Relaxed structures: Fm-3m Al(100) on P4/mbm Ta3B2(111)

12 cells of Al(100) on 2 of Ta3B2(111), with [011] along [1-10]; the film is strained by +3.4% and −3.0% in the plane and −0.1% along its normal. The learned potential PET-MAD placed the film on the substrate, for up to three pairs of terminations. DFT then relaxed up to 6 Å on each side of the interface, with the rest of the substrate held and the rest of the film rigid, and the same atoms of each slab alone.

The interface (Al72B40Ta60), relaxed in r2SCAN+rVV10:
172
Lattice="5.447 6.8151 0 -8.5269 6.8151 0 0 0 38.4" pbc="T T F"
B -7.242 7.503 7.197
B -0.255 7.503 7.197
B -6.191 8.818 7.198
B 0.796 8.818 7.198
Ta 0.187 2.644 7.476
Ta -1.353 9.46 7.476
B -1.682 4.142 7.696
B -3.222 10.957 7.696
Ta -6.586 5.384 8.107
Ta 0.401 5.384 8.107
Ta -3.978 8.649 8.109
Ta 3.009 8.649 8.109
Ta -4.089 4.025 8.25
Ta 2.898 4.025 8.25
Ta -2.105 6.507 8.253
Ta 4.882 6.507 8.253
B -4.433 6.337 9.01
B 2.554 6.337 9.01
Ta -6.394 7.902 9.327
Ta 0.593 7.902 9.327
B -0.258 1.759 9.573
B 0.952 3.273 9.572
B -1.798 8.574 9.573
B -0.588 10.088 9.572
Ta -1.361 3.879 9.995
Ta -2.901 10.694 9.995
B -3.299 5.428 10.136
B 3.688 5.428 10.136
Ta -3.897 3.121 10.869
Ta -5.638 5.317 10.876
Ta 1.349 5.317 10.876
Ta -1.18 6.52 10.87
Ta -3.706 7.734 10.877
Ta 3.281 7.734 10.877
Ta -5.437 9.936 10.869
Ta -2.72 13.335 10.87
B -6.027 7.608 11.659
B 0.96 7.608 11.659
Ta 0.553 2.35 11.82
Ta -0.987 9.165 11.82
B -1.775 2.998 12.199
B -0.592 4.478 12.199
B -3.315 9.813 12.199
B -2.132 11.293 12.199
Ta -2.92 5.126 12.579
Ta 4.067 5.126 12.579
B -4.856 6.673 12.768
B 2.132 6.673 12.768
Ta -1.183 0.946 13.509
Ta -5.447 4.353 13.509
Ta 1.54 4.353 13.509
Ta -7.183 6.552 13.509
Ta -0.196 6.552 13.509
Ta -2.724 7.761 13.509
Ta -5.251 8.97 13.509
Ta 1.736 8.97 13.509
B 0.947 2.035 14.247
B -0.592 8.851 14.247
Ta -0.988 3.581 14.426
Ta -2.527 10.397 14.426
B -3.319 4.226 14.805
B -2.129 5.715 14.806
B -4.86 11.04 14.806
B -3.67 12.528 14.805
Ta -4.467 6.367 15.207
Ta 2.516 6.362 15.207
B -6.394 7.904 15.399
B 0.592 7.902 15.399
Ta -0.201 0.96 16.126
Ta 1.737 3.386 16.124
Ta -6.982 5.591 16.144
Ta 0 5.586 16.148
Ta -1.737 7.782 16.124
Ta -4.265 8.991 16.148
Ta 2.718 8.986 16.144
Ta 0.203 10.208 16.126
B -0.602 3.264 16.863
B -2.133 10.09 16.863
Ta -2.545 4.828 17.001
Ta -4.087 11.64 17.001
B 2.107 5.446 17.458
B -4.862 5.462 17.461
B 3.311 6.946 17.461
B -3.664 6.967 17.458
Ta -6.014 7.598 17.829
Ta 0.974 7.599 17.829
B 0.576 2.318 17.949
B -0.951 9.15 17.949
Ta -1.722 2.2 18.753
Ta -4.218 3.408 18.784
Ta 0.168 4.567 18.757
Ta -1.519 6.797 18.786
Ta -3.234 9.052 18.757
Ta -5.781 10.207 18.786
Ta -1.342 11.417 18.753
Ta -3.07 13.585 18.784
B -2.212 4.578 19.262
B -3.77 11.371 19.263
Ta 2.888 6.017 19.604
Ta -4.049 6.08 19.604
Al 0.803 2.129 20.128
Al -0.716 8.97 20.128
Al 0.227 6.339 20.859
Al -6.652 6.493 20.874
Al 1.911 8.465 20.874
Al -4.95 8.604 20.858
Al -1.494 3.67 21.115
Al -2.726 10.871 21.116
Al -5.124 4.244 21.184
Al 4.442 7.47 21.184
Al 1.839 4.132 21.295
Al -2.442 7.519 21.295
Al 2.136 6.333 22.769
Al -4.523 6.743 22.77
Al -2.116 5.404 23.142
Al -0.286 7.69 23.139
Al -6.381 8.807 23.139
Al -4.554 11.095 23.143
Al 0.098 3.801 23.286
Al -8.198 6.562 23.276
Al -2.502 9.289 23.287
Al 1.503 9.958 23.276
Al -1.715 1.666 23.377
Al -0.82 11.528 23.377
Al 2.028 4.041 25.131
Al -4.104 5.164 25.108
Al -0.115 5.738 25.107
Al 3.769 6.272 25.108
Al -6.192 6.858 25.121
Al -2.312 7.353 25.131
Al 1.657 7.935 25.121
Al -4.439 9.07 25.108
Al 0.229 1.759 25.185
Al -1.972 3.494 25.227
Al -0.482 9.611 25.185
Al -2.659 11.376 25.227
Al -1.817 1.452 27.162
Al -3.949 3.156 27.162
Al -0.002 3.724 27.162
Al -6.081 4.86 27.162
Al -2.133 5.428 27.162
Al 1.814 5.996 27.162
Al -8.213 6.564 27.162
Al -4.265 7.132 27.162
Al -0.318 7.7 27.162
Al -6.397 8.835 27.162
Al -2.45 9.403 27.162
Al -4.581 11.107 27.162
Al 0.158 1.737 29.171
Al -1.974 3.441 29.171
Al 1.973 4.009 29.171
Al -4.106 5.144 29.171
Al -0.159 5.712 29.171
Al 3.789 6.28 29.171
Al -6.238 6.848 29.171
Al -2.29 7.416 29.171
Al 1.657 7.984 29.171
Al -4.422 9.12 29.171
Al -0.475 9.688 29.171
Al -2.606 11.392 29.171
Al -1.817 1.452 31.198
Al -3.948 3.155 31.198
Al -0.001 3.723 31.198
Al -6.08 4.859 31.198
Al -2.133 5.427 31.198
Al 1.815 5.995 31.198
Al -8.212 6.563 31.198
Al -4.264 7.131 31.198
Al -0.317 7.699 31.198
Al -6.396 8.835 31.198
Al -2.449 9.402 31.198
Al -4.58 11.106 31.198

The strained slab of Fm-3m Al(100) alone (Al72), relaxed in r2SCAN+rVV10:
72
Lattice="5.447 6.8151 0 -8.5269 6.8151 0 0 0 24" pbc="T T F"
Al 0.168 1.729 6.983
Al -1.964 3.433 6.983
Al 1.984 4.001 6.983
Al -4.096 5.137 6.983
Al -0.148 5.705 6.983
Al 3.799 6.273 6.983
Al -6.227 6.84 6.983
Al -2.28 7.409 6.983
Al 1.667 7.976 6.983
Al -4.412 9.112 6.983
Al -0.464 9.68 6.983
Al -2.596 11.384 6.983
Al -1.806 1.445 8.98
Al -3.938 3.149 8.98
Al 0.01 3.717 8.98
Al -6.069 4.853 8.98
Al -2.122 5.42 8.98
Al 1.825 5.988 8.98
Al -8.201 6.556 8.98
Al -4.254 7.124 8.98
Al -0.307 7.692 8.98
Al -6.386 8.828 8.98
Al -2.438 9.396 8.98
Al -4.57 11.1 8.98
Al 0.168 1.729 10.954
Al -1.964 3.433 10.954
Al 1.983 4.001 10.954
Al -4.096 5.137 10.954
Al -0.149 5.705 10.954
Al 3.799 6.272 10.954
Al -6.228 6.84 10.954
Al -2.28 7.408 10.954
Al 1.667 7.976 10.954
Al -4.412 9.112 10.954
Al -0.465 9.68 10.954
Al -2.596 11.384 10.954
Al -1.807 1.445 13.007
Al -3.938 3.149 13.007
Al 0.009 3.717 13.007
Al -6.07 4.853 13.007
Al -2.123 5.42 13.007
Al 1.825 5.988 13.007
Al -8.202 6.556 13.007
Al -4.254 7.124 13.007
Al -0.307 7.692 13.007
Al -6.386 8.828 13.007
Al -2.439 9.396 13.007
Al -4.571 11.1 13.007
Al 0.168 1.729 15.015
Al -1.964 3.433 15.015
Al 1.984 4.001 15.015
Al -4.095 5.137 15.015
Al -0.148 5.705 15.015
Al 3.8 6.273 15.015
Al -6.227 6.841 15.015
Al -2.28 7.409 15.015
Al 1.668 7.977 15.015
Al -4.411 9.113 15.015
Al -0.464 9.681 15.015
Al -2.596 11.384 15.015
Al -1.806 1.444 17.042
Al -3.938 3.148 17.042
Al 0.01 3.716 17.042
Al -6.069 4.852 17.042
Al -2.122 5.42 17.042
Al 1.826 5.987 17.042
Al -8.201 6.555 17.042
Al -4.254 7.123 17.042
Al -0.306 7.691 17.042
Al -6.385 8.827 17.042
Al -2.438 9.395 17.042
Al -4.57 11.099 17.042

The interface (Al72B40Ta60), relaxed in r2SCAN+rVV10:
172
Lattice="5.447 6.8151 0 -8.5269 6.8151 0 0 0 38.4" pbc="T T F"
Ta -4.944 6.745 7.094
Ta 2.043 6.745 7.094
B -7.119 7.383 7.481
B -0.132 7.383 7.481
B -6.045 8.726 7.48
B 0.942 8.726 7.48
Ta 0.262 2.588 7.791
Ta -1.278 9.403 7.791
B -1.694 4.149 8.011
B -3.234 10.964 8.011
Ta -2.364 1.918 8.528
Ta 0.334 5.294 8.531
Ta -3.903 8.733 8.528
Ta -1.206 12.109 8.531
Ta -4.108 4.076 8.552
Ta 2.879 4.076 8.552
Ta -2.155 6.516 8.555
Ta 4.832 6.516 8.555
B -4.495 6.385 9.333
B 2.491 6.385 9.333
Ta -6.4 7.907 9.655
Ta 0.587 7.907 9.655
B -0.238 1.749 9.922
B 0.967 3.254 9.922
B -1.778 8.564 9.922
B -0.573 10.069 9.922
Ta -1.36 3.878 10.336
Ta -2.9 10.694 10.336
B -3.309 5.437 10.46
B 3.678 5.437 10.46
Ta -3.896 3.129 11.208
Ta -5.639 5.32 11.231
Ta 1.348 5.32 11.231
Ta -1.187 6.519 11.209
Ta -3.708 7.735 11.231
Ta 3.279 7.735 11.231
Ta -5.436 9.944 11.208
Ta -2.727 13.334 11.209
B -6.031 7.611 12.001
B 0.956 7.611 12.001
Ta 0.558 2.346 12.166
Ta -0.982 9.162 12.166
B -1.775 2.998 12.542
B -0.592 4.478 12.542
B -3.315 9.813 12.542
B -2.132 11.293 12.542
Ta -2.92 5.126 12.923
Ta 4.067 5.126 12.923
B -4.856 6.673 13.112
B 2.132 6.673 13.112
Ta -1.183 0.946 13.853
Ta -5.447 4.353 13.853
Ta 1.54 4.353 13.853
Ta -7.183 6.552 13.853
Ta -0.196 6.552 13.853
Ta -2.724 7.761 13.853
Ta -5.251 8.97 13.853
Ta 1.736 8.97 13.853
B 0.943 2.035 14.592
B -0.595 8.856 14.599
Ta -0.991 3.585 14.777
Ta -2.53 10.402 14.786
B -3.672 12.535 15.149
B -3.324 4.231 15.159
B -2.137 5.717 15.16
B -4.863 11.041 15.152
Ta -4.453 6.357 15.542
Ta 2.523 6.354 15.532
B -6.394 7.905 15.729
B 0.577 7.915 15.73
Ta -0.194 0.967 16.477
Ta 1.735 3.385 16.474
Ta -6.984 5.597 16.485
Ta -0.008 5.592 16.477
Ta -1.751 7.791 16.489
Ta -4.269 8.996 16.488
Ta 2.712 8.988 16.475
Ta 0.194 10.22 16.496
B -0.598 3.254 17.213
B -2.127 10.104 17.227
Ta -2.541 4.822 17.38
Ta -4.096 11.657 17.359
B 2.093 5.452 17.741
B 3.319 6.958 17.727
B -4.838 5.489 17.809
B -3.688 6.949 17.814
Ta -6.009 7.592 18.101
Ta 0.951 7.62 18.103
B 0.564 2.315 18.346
B -0.951 9.162 18.366
Ta -1.756 2.164 19.045
Ta 0.184 4.601 19.076
Ta -1.553 6.84 19.145
Ta -3.266 9.079 19.101
Ta -1.323 11.46 19.086
Ta -4.229 3.417 19.227
Ta -8.485 6.805 19.214
Ta -5.847 10.162 19.16
B -2.111 4.516 19.589
B -3.794 11.394 19.569
Al 2.922 6.048 19.743
Al 0.29 2.223 20.809
Al -0.911 9.294 20.755
Al 1.481 8.015 21.058
Al -6.545 6.984 21.152
Al -4.611 5.15 21.273
Al -2.342 3.453 21.446
Al -2.838 11.524 21.442
Al 1.663 4.334 21.522
Al -0.668 5.791 21.476
Al -2.823 7.489 21.451
Al -4.803 9.326 21.492
Al 5.375 6.766 23.208
Al -0.687 7.906 23.244
Al 1.054 10.077 23.25
Al 1.698 2.146 23.307
Al 1.465 6.264 23.288
Al -4.737 7.225 23.291
Al 3.261 8.388 23.296
Al -2.785 9.563 23.333
Al -1.01 11.807 23.349
Al -0.401 3.821 23.351
Al 3.612 4.521 23.363
Al -2.581 5.527 23.37
Al -0.533 5.885 25.228
Al -2.675 7.571 25.244
Al -4.813 9.273 25.235
Al -0.24 1.883 25.287
Al -2.39 3.564 25.284
Al 1.587 4.174 25.262
Al -4.503 5.28 25.302
Al 3.414 6.454 25.287
Al -6.65 7.003 25.26
Al 1.274 8.161 25.276
Al -0.862 9.838 25.292
Al -2.987 11.583 25.301
Al -0.385 3.879 27.297
Al -2.516 5.582 27.297
Al 1.431 6.15 27.297
Al -4.648 7.286 27.297
Al -0.701 7.854 27.297
Al 3.247 8.422 27.297
Al -6.78 8.99 27.297
Al -2.832 9.558 27.297
Al 1.115 10.126 27.297
Al -4.964 11.262 27.297
Al -1.017 11.83 27.297
Al -3.149 13.534 27.297
Al -0.226 1.891 29.306
Al -2.357 3.595 29.306
Al 1.59 4.163 29.306
Al -4.489 5.299 29.306
Al -0.542 5.867 29.306
Al 3.406 6.435 29.306
Al -6.621 7.003 29.306
Al -2.673 7.571 29.306
Al 1.274 8.139 29.306
Al -4.805 9.275 29.306
Al -0.858 9.842 29.306
Al -2.989 11.546 29.306
Al -0.384 3.878 31.333
Al -2.516 5.582 31.333
Al 1.432 6.149 31.333
Al -4.647 7.285 31.333
Al -0.7 7.853 31.333
Al 3.247 8.421 31.333
Al -6.779 8.989 31.333
Al -2.832 9.557 31.333
Al 1.116 10.125 31.333
Al -4.963 11.261 31.333
Al -1.016 11.829 31.333
Al -3.148 13.533 31.333

The interface (Al72B40Ta60), relaxed in r2SCAN+rVV10:
172
Lattice="5.447 6.8151 0 -8.5269 6.8151 0 0 0 38.4" pbc="T T F"
Ta -6.842 8.264 7.217
Ta 0.145 8.264 7.217
B -0.153 2.915 7.354
B -1.693 9.73 7.354
Ta -5.046 4.073 7.853
Ta 1.941 4.073 7.853
Ta -2.36 7.43 7.853
Ta 4.627 7.43 7.853
Ta -2.509 2.848 8.029
Ta -0.608 5.222 8.029
Ta -4.049 9.664 8.029
Ta -2.148 12.037 8.029
B -2.922 5.128 8.698
B 4.065 5.128 8.698
Ta -4.891 6.702 8.937
Ta 2.096 6.702 8.937
B -7.243 7.339 9.273
B -0.256 7.339 9.273
B -6.03 8.855 9.274
B 0.957 8.855 9.274
Ta 0.182 2.645 9.711
Ta -1.358 9.46 9.711
B -1.761 4.198 9.865
B -3.301 11.014 9.865
Ta -4.093 4.086 10.582
Ta 2.894 4.086 10.582
Ta -6.616 5.291 10.571
Ta 0.371 5.291 10.571
Ta -2.164 6.498 10.582
Ta 4.823 6.498 10.582
Ta -3.896 8.694 10.571
Ta 3.091 8.694 10.571
B -4.491 6.381 11.332
B 2.496 6.381 11.332
Ta -6.431 7.932 11.523
Ta 0.556 7.932 11.523
B -0.233 1.759 11.907
B 0.958 3.247 11.907
B -1.773 8.574 11.907
B -0.582 10.062 11.907
Ta -1.376 3.892 12.286
Ta -2.916 10.707 12.286
B -3.316 5.442 12.469
B 3.671 5.442 12.469
Ta -3.907 3.123 13.21
Ta -5.643 5.321 13.21
Ta 1.344 5.321 13.21
Ta -8.17 6.53 13.21
Ta -1.183 6.53 13.21
Ta -3.711 7.739 13.21
Ta 3.276 7.739 13.21
Ta -5.447 9.938 13.21
B -6.038 7.618 13.952
B 0.949 7.618 13.952
Ta 0.553 2.35 14.14
Ta -0.987 9.165 14.14
B -1.78 2.993 14.506
B -0.589 4.484 14.506
B -3.319 9.811 14.537
B -2.131 11.297 14.537
Ta -2.927 5.132 14.9
Ta 4.069 5.125 14.915
B -4.857 6.674 15.09
B 2.129 6.675 15.065
Ta -1.171 0.947 15.824
Ta 1.542 4.341 15.824
Ta -0.199 6.556 15.818
Ta -2.722 7.77 15.848
Ta 1.732 8.972 15.818
Ta -0.008 11.165 15.848
Ta -7.172 6.551 15.863
Ta -5.248 8.959 15.863
B 0.954 2.03 16.57
B -0.608 8.863 16.587
Ta -0.989 3.583 16.708
Ta -2.541 10.407 16.798
B -3.313 4.22 17.119
B -2.123 5.709 17.119
B -4.871 11.012 17.144
B -3.644 12.547 17.144
Ta 2.486 6.389 17.445
Ta -4.461 6.357 17.474
B -6.409 7.914 17.712
B 0.569 7.921 17.68
Ta -0.204 0.974 18.446
Ta -2.708 2.175 18.434
Ta 1.729 3.391 18.446
Ta 0.005 5.569 18.434
Ta -1.74 7.765 18.466
Ta 0.212 10.209 18.467
Ta -6.934 5.654 18.699
Ta -4.32 8.925 18.7
B -0.594 3.266 19.038
B -2.215 10.146 19.118
Ta -4.225 11.753 19.247
Ta -2.499 4.789 19.253
B -4.694 5.431 19.624
B 2.041 5.532 19.57
B -3.606 6.789 19.623
B 3.224 7.012 19.57
Al 0.987 7.587 19.909
Al -0.98 9.159 20.795
Al -1.458 2.117 20.862
Al 0.335 4.362 20.862
Al -3.981 3.404 21.007
Al -1.476 6.54 21.005
Al -8.295 6.738 21.031
Al -5.679 10.012 21.029
Al -2.949 10.727 21.248
Al -5.891 5.526 21.399
Al -3.978 7.925 21.4
Al 2.88 6.072 21.511
Al -1.692 4.141 22.826
Al 0.468 2.413 22.947
Al 0.301 6.342 23.048
Al 2.047 8.525 23.047
Al -3.763 5.793 23.127
Al -5.973 7.557 23.177
Al -1.913 8.078 23.178
Al -0.135 10.3 23.18
Al 2.287 4.503 23.375
Al 4.278 6.992 23.376
Al -4.086 9.753 23.391
Al -2.249 12.05 23.391
Al -1.442 2.165 25.07
Al -3.579 3.763 25.054
Al 0.288 4.33 25.069
Al -5.671 5.506 25.136
Al -1.742 6.063 25.054
Al -3.903 7.718 25.136
Al 0.077 8.308 25.081
Al 2.177 6.631 25.153
Al -7.815 7.24 25.21
Al -6.068 9.427 25.209
Al -2.066 10.021 25.183
Al -4.227 11.749 25.216
Al 0.519 2.371 27.154
Al -1.612 4.075 27.154
Al 2.335 4.643 27.154
Al -3.744 5.779 27.154
Al 0.203 6.346 27.154
Al 4.151 6.914 27.154
Al -5.876 7.482 27.154
Al -1.928 8.05 27.154
Al 2.019 8.618 27.154
Al -4.06 9.754 27.154
Al -0.113 10.322 27.154
Al -2.244 12.026 27.154
Al -1.453 2.087 29.163
Al -3.585 3.791 29.163
Al 0.362 4.359 29.163
Al -5.717 5.495 29.163
Al -1.769 6.063 29.163
Al 2.178 6.631 29.163
Al -7.849 7.199 29.163
Al -3.901 7.767 29.163
Al 0.046 8.335 29.163
Al -6.033 9.471 29.163
Al -2.085 10.039 29.163
Al -4.217 11.742 29.163
Al 0.52 2.37 31.19
Al -1.612 4.074 31.19
Al 2.336 4.642 31.19
Al -3.743 5.778 31.19
Al 0.204 6.346 31.19
Al 4.151 6.913 31.19
Al -5.875 7.481 31.19
Al -1.928 8.049 31.19
Al 2.02 8.617 31.19
Al -4.059 9.753 31.19
Al -0.112 10.321 31.19
Al -2.244 12.025 31.19
